Relaxed structures: Pm-3m LaAlO3(110) on F-43m CdTe(110)

3 cells of LaAlO3(110) on 2 of CdTe(110), with [1-11] along [001]; the film is strained by −0.2% and −0.2% in the plane and +0.2% along its normal. The learned potential PET-MAD placed the film on the substrate, for up to three pairs of terminations. DFT then relaxed up to 6 Å on each side of the interface, with the rest of the substrate held and the rest of the film rigid, and the same atoms of each slab alone.

The interface (21 Al, 20 Cd, 21 La, 63 O and 20 Te atoms), relaxed in r2SCAN+rVV10:
145
Lattice="0 6.5269 0 -9.2304 0 0 0 0 56" pbc="T T F"
Te -4.618 5.041 7.487
Te -0.002 5.041 7.487
Cd -6.927 3.733 8.294
Cd -2.311 3.733 8.294
Cd -4.616 6.459 9.908
Cd -0.001 6.459 9.908
Te -6.926 1.579 10.036
Te -2.31 1.579 10.036
Cd -6.923 3.264 12.298
Cd -2.308 3.264 12.298
Te -4.615 4.895 12.298
Te 0 4.895 12.298
Cd -4.615 0 14.606
Cd 0 0 14.606
Te -6.923 1.632 14.606
Te -2.308 1.632 14.606
Cd -6.923 3.264 16.913
Cd -2.308 3.264 16.913
Te -4.615 4.895 16.913
Te 0 4.895 16.913
Cd -4.615 0 19.221
Cd 0 0 19.221
Te -6.923 1.632 19.221
Te -2.308 1.632 19.221
Cd -6.923 3.264 21.529
Cd -2.308 3.264 21.529
Te -4.615 4.895 21.529
Te 0 4.895 21.529
Cd -4.615 0 23.836
Cd 0 0 23.836
Te -6.923 1.632 23.836
Te -2.308 1.632 23.836
Cd -2.219 3.406 25.941
Te -4.582 4.838 26.052
Cd -6.894 3.188 26.296
Te -9.187 4.973 26.261
Te -6.667 1.027 28.065
Cd -0.188 0.62 28.164
Cd -4.022 6.332 28.319
Te -2.482 2.198 28.473
O -3.593 5.345 30.258
O -0.354 0.651 30.434
O -6.485 3.088 30.514
O -9.073 3.27 31.344
La -4.409 3.275 31.27
La -7.45 1.1 31.364
O -2.864 1.046 31.531
Al -1.228 1.969 31.489
La -1.356 5.359 31.472
O -6.014 5.512 31.488
Al -7.39 4.2 31.578
Al -4.332 6.39 31.567
O -5.185 1.153 32.608
O -2.116 3.252 32.63
O -8.335 5.425 32.62
O -0.563 1.13 32.947
O -3.686 5.401 32.905
O -6.816 3.304 33.031
O -7.426 0.973 34.133
La -2.857 1.055 34.133
Al -5.924 2.117 34.132
O -4.38 3.182 34.149
Al -2.865 4.276 34.127
O -1.318 5.368 34.102
Al -8.996 6.462 34.115
La -9.02 3.194 34.162
La -5.936 5.379 34.17
O -5.116 0.973 35.406
O -2.05 3.158 35.414
O -8.213 5.317 35.408
O -0.504 0.972 35.53
O -3.589 5.33 35.522
O -6.655 3.131 35.564
La -7.465 1.019 36.815
O -2.85 1.019 36.815
Al -1.312 2.107 36.815
O -9.004 3.195 36.815
La -4.388 3.195 36.815
Al -7.465 4.283 36.815
O -5.927 5.371 36.815
La -1.312 5.371 36.815
Al -4.388 6.458 36.815
O -5.158 1.019 38.153
O -0.542 1.019 38.153
O -6.696 3.195 38.153
O -2.081 3.195 38.153
O -8.234 5.371 38.153
O -3.619 5.371 38.153
O -7.465 1.019 39.49
La -2.85 1.019 39.49
Al -5.927 2.107 39.49
La -9.004 3.195 39.49
O -4.388 3.195 39.49
Al -2.85 4.283 39.49
La -5.927 5.371 39.49
O -1.312 5.371 39.49
Al -9.004 6.458 39.49
O -5.158 1.019 40.828
O -0.542 1.019 40.828
O -6.696 3.195 40.828
O -2.081 3.195 40.828
O -8.234 5.371 40.828
O -3.619 5.371 40.828
La -7.465 1.019 42.165
O -2.85 1.019 42.165
Al -1.312 2.107 42.165
O -9.004 3.195 42.165
La -4.388 3.195 42.165
Al -7.465 4.283 42.165
O -5.927 5.371 42.165
La -1.312 5.371 42.165
Al -4.388 6.458 42.165
O -0.507 0.972 43.435
O -6.661 3.148 43.435
O -3.584 5.324 43.435
O -5.13 0.985 43.547
O -2.054 3.161 43.547
O -8.207 5.336 43.547
O -7.455 1.005 44.842
La -2.865 1.037 44.817
Al -5.925 2.106 44.843
La -9.019 3.212 44.817
O -4.378 3.18 44.842
Al -2.848 4.281 44.843
La -5.942 5.388 44.817
O -1.301 5.356 44.842
Al -9.002 6.457 44.843
O -0.602 1.109 46.005
O -6.756 3.285 46.005
O -3.679 5.46 46.005
O -5.188 1.065 46.315
O -2.111 3.24 46.315
O -8.265 5.416 46.315
Al -1.223 1.983 47.457
Al -7.376 4.159 47.457
Al -4.3 6.334 47.457
La -7.502 1.071 47.564
O -2.933 1.138 47.634
La -4.425 3.246 47.564
O -9.087 3.313 47.634
La -1.348 5.422 47.564
O -6.01 5.489 47.634
O -0.36 0.759 48.532
O -6.513 2.935 48.532
O -3.436 5.111 48.532

The strained slab of Pm-3m LaAlO3(110) alone (21 Al, 21 La and 63 O atoms), relaxed in r2SCAN+rVV10:
105
Lattice="0 6.5269 0 -9.2304 0 0 0 0 32" pbc="T T F"
O -0.351 0.77 6.954
O -6.505 2.945 6.954
O -3.428 5.121 6.954
La -7.481 1.062 7.893
O -2.917 1.135 7.86
La -4.404 3.238 7.892
O -9.071 3.311 7.86
La -1.327 5.413 7.892
O -5.994 5.487 7.861
Al -1.206 1.979 8.028
Al -7.36 4.155 8.028
Al -4.283 6.331 8.028
O -5.179 1.071 9.149
O -2.102 3.246 9.149
O -8.256 5.422 9.149
O -0.595 1.116 9.482
O -6.75 3.291 9.482
O -3.672 5.467 9.482
O -7.438 1.002 10.632
Al -5.913 2.108 10.637
O -4.361 3.178 10.632
Al -2.836 4.284 10.636
O -1.284 5.354 10.632
Al -8.989 6.46 10.636
La -2.851 1.042 10.661
La -9.005 3.218 10.661
La -5.928 5.394 10.66
O -5.114 0.978 11.925
O -2.037 3.154 11.925
O -8.191 5.329 11.925
O -0.492 0.969 12.052
O -6.646 3.144 12.052
O -3.568 5.32 12.052
La -7.452 1.022 13.325
O -2.837 1.022 13.325
Al -1.299 2.11 13.325
O -8.991 3.198 13.325
La -4.375 3.198 13.325
Al -7.452 4.285 13.325
O -5.914 5.373 13.325
La -1.299 5.373 13.325
Al -4.375 6.461 13.325
O -5.145 1.022 14.662
O -0.529 1.022 14.662
O -6.683 3.198 14.662
O -2.068 3.198 14.662
O -8.222 5.373 14.662
O -3.606 5.373 14.662
O -7.452 1.022 16
La -2.837 1.022 16
Al -5.914 2.11 16
La -8.991 3.198 16
O -4.375 3.198 16
Al -2.837 4.285 16
La -5.914 5.373 16
O -1.299 5.373 16
Al -8.991 6.461 16
O -5.145 1.022 17.337
O -0.529 1.022 17.337
O -6.683 3.198 17.337
O -2.068 3.198 17.337
O -8.222 5.373 17.337
O -3.606 5.373 17.337
La -7.452 1.022 18.675
O -2.837 1.022 18.675
Al -1.299 2.11 18.675
O -8.991 3.198 18.675
La -4.375 3.198 18.675
Al -7.452 4.285 18.675
O -5.914 5.373 18.675
La -1.299 5.373 18.675
Al -4.375 6.461 18.675
O -0.494 0.975 19.944
O -6.648 3.151 19.944
O -3.571 5.326 19.944
O -5.118 0.988 20.057
O -2.041 3.163 20.057
O -8.194 5.339 20.057
La -2.852 1.039 21.327
La -9.006 3.215 21.327
La -5.929 5.391 21.327
O -7.442 1.007 21.351
Al -5.912 2.108 21.353
O -4.365 3.183 21.351
Al -2.835 4.284 21.353
O -1.288 5.359 21.351
Al -8.989 6.46 21.353
O -0.589 1.111 22.515
O -6.743 3.287 22.515
O -3.666 5.463 22.515
O -5.175 1.067 22.825
O -2.098 3.243 22.825
O -8.252 5.419 22.825
Al -1.21 1.986 23.966
Al -7.364 4.161 23.966
Al -4.287 6.337 23.966
La -7.489 1.073 24.073
O -2.92 1.14 24.143
La -4.412 3.249 24.073
O -9.074 3.316 24.143
La -1.335 5.425 24.073
O -5.997 5.492 24.143
O -0.347 0.762 25.042
O -6.5 2.938 25.042
O -3.424 5.113 25.042
